Relaxed structures: Ge0.875Sn0.125/Si on Si0.25Ge0.75(110)

Each layer is strained to the substrate's lattice, and an alloy is one quasirandom cell.

A superlattice of the two layers (Ge56Si64Sn8), relaxed in r2SCAN:
128
Lattice="7.9139 0 0 0 11.192 0 0 0 31.7507" pbc="T T T"
Ge 7.899 0.005 1.025
Ge 1.974 4.2 0.978
Ge 5.934 4.178 1.002
Ge 3.97 5.62 1.027
Ge 7.896 5.623 0.99
Ge 1.972 9.761 1.002
Ge 5.935 9.755 0.97
Ge 3.966 11.183 1.002
Ge 1.984 2.739 2.918
Ge 3.978 1.396 3.004
Ge 7.885 1.404 3.045
Ge 7.872 6.988 3.017
Ge 1.976 8.338 2.991
Ge 5.928 8.46 3.031
Ge 5.92 2.846 3.053
Ge 3.989 6.984 3.075
Ge 7.839 5.584 5.001
Ge 5.915 9.922 5.004
Ge 7.858 0.138 5.141
Ge 4.005 0.174 5.11
Sn 1.993 4.101 5.099
Ge 5.905 4.167 5.138
Sn 1.992 9.785 5.142
Ge 4.012 5.671 5.154
Ge 5.935 2.848 7.246
Sn 0.047 6.881 7.222
Sn 5.869 8.555 7.194
Ge 3.985 1.397 7.258
Ge 7.88 1.388 7.267
Ge 1.972 2.753 7.32
Ge 3.931 6.915 7.265
Ge 2.067 8.408 7.328
Ge 3.964 0.043 9.331
Ge 7.912 0.023 9.327
Ge 5.917 4.149 9.326
Ge 1.994 4.151 9.332
Ge 3.968 5.579 9.322
Ge 1.996 9.798 9.323
Ge 7.901 5.504 9.395
Ge 5.926 9.863 9.395
Ge 1.994 2.742 11.291
Ge 7.883 6.986 11.332
Ge 1.98 8.345 11.292
Ge 3.966 1.401 11.351
Ge 7.903 1.413 11.353
Ge 5.915 2.818 11.369
Ge 3.984 6.982 11.352
Ge 5.929 8.444 11.357
Ge 7.835 5.61 13.337
Ge 5.921 9.892 13.34
Ge 4.01 0.147 13.431
Ge 7.858 0.125 13.439
Ge 5.911 4.172 13.436
Ge 4.019 5.684 13.447
Sn 1.99 4.125 13.451
Sn 1.991 9.765 13.463
Ge 3.995 1.379 15.575
Ge 7.876 1.372 15.567
Ge 5.938 2.868 15.557
Sn 0.041 6.876 15.576
Ge 3.937 6.896 15.578
Sn 5.865 8.571 15.56
Ge 1.975 2.749 15.659
Ge 2.072 8.408 15.665
Si 3.955 0.025 17.591
Si 1.996 4.156 17.614
Si 5.922 4.181 17.581
Si 3.954 5.532 17.56
Si 2.001 9.836 17.582
Si 0.012 11.189 17.563
Si 0.006 5.45 17.675
Si 5.928 9.924 17.697
Si 3.955 7.004 19.428
Si 1.982 8.376 19.448
Si 0.017 1.418 19.456
Si 3.947 1.417 19.489
Si 1.99 2.772 19.509
Si 5.93 2.753 19.461
Si 0.007 7 19.461
Si 5.938 8.364 19.466
Si 5.94 4.209 21.34
Si 3.962 5.585 21.339
Si 0.001 11.163 21.341
Si 1.979 4.224 21.369
Si 0 5.59 21.365
Si 1.978 9.789 21.353
Si 5.94 9.782 21.364
Si 3.96 11.151 21.355
Si 0.001 1.404 23.237
Si 3.959 1.402 23.241
Si 1.981 2.779 23.247
Si 5.936 2.779 23.237
Si 3.961 7.002 23.244
Si -0.001 7.002 23.262
Si 1.979 8.371 23.25
Si 5.938 8.373 23.263
Si 1.98 4.2 25.143
Si 5.936 4.2 25.139
Si 0.001 5.572 25.147
Si 3.958 5.574 25.14
Si 1.98 9.8 25.14
Si 5.936 9.803 25.147
Si 0.001 11.175 25.14
Si 3.958 11.175 25.143
Si 0 1.407 27.039
Si 3.957 1.406 27.038
Si 1.98 2.776 27.033
Si 5.935 2.778 27.038
Si 3.958 7.001 27.039
Si 7.913 7.001 27.037
Si 1.978 8.373 27.034
Si 5.936 8.376 27.037
Si 1.978 4.206 28.918
Si 5.934 4.204 28.935
Si 0 5.567 28.924
Si 3.955 5.57 28.936
Si 1.978 9.806 28.923
Si 5.934 9.808 28.925
Si 0.001 11.171 28.936
Si 3.955 11.171 28.932
Si 0.003 1.42 30.82
Si 3.95 1.419 30.812
Si 1.977 2.775 30.795
Si 5.933 2.756 30.812
Si 0.001 7.017 30.789
Si 3.953 7.018 30.813
Si 1.976 8.366 30.795
Si 5.935 8.35 30.783
